Relaxed structures from a DFT study of gaseous Sr(allyl); name: (allyl)strontium

They can include metastable forms and fragments. An ion may have rearranged or come apart. Learned potentials proposed many of the starting structures.

The neutral form of Sr(allyl) (3 C, 5 H and 1 Sr atoms, doublet), relaxed in ωB97X-D3(BJ):
9
pbc="F F F"
Sr -0.449 -1.62 1.49
C -1.183 0.414 -0.085
C 0.197 0.564 0.03
C 1.164 -0.395 -0.258
H -1.579 -0.299 -0.812
H -1.843 1.234 0.17
H 0.539 1.435 0.591
H 2.215 -0.165 -0.129
H 0.94 -1.168 -0.997

The cation of Sr(allyl) (3 C, 5 H and 1 Sr atoms, charge +1, singlet), relaxed in ωB97X-D3(BJ):
9
pbc="F F F"
Sr -0.421 -1.574 1.398
C -1.181 0.39 -0.038
C 0.2 0.575 0.039
C 1.152 -0.41 -0.23
H -1.562 -0.314 -0.788
H -1.853 1.207 0.196
H 0.549 1.47 0.555
H 2.207 -0.185 -0.14
H 0.909 -1.16 -0.993

The anion of Sr(allyl) (3 C, 5 H and 1 Sr atoms, charge -1, singlet), relaxed in ωB97X-D3(BJ):
9
pbc="F F F"
Sr -0.435 -1.656 1.58
C -1.186 0.436 -0.117
C 0.192 0.559 0.013
C 1.172 -0.372 -0.312
H -1.611 -0.288 -0.812
H -1.843 1.238 0.198
H 0.532 1.406 0.614
H 2.219 -0.153 -0.14
H 0.959 -1.168 -1.025
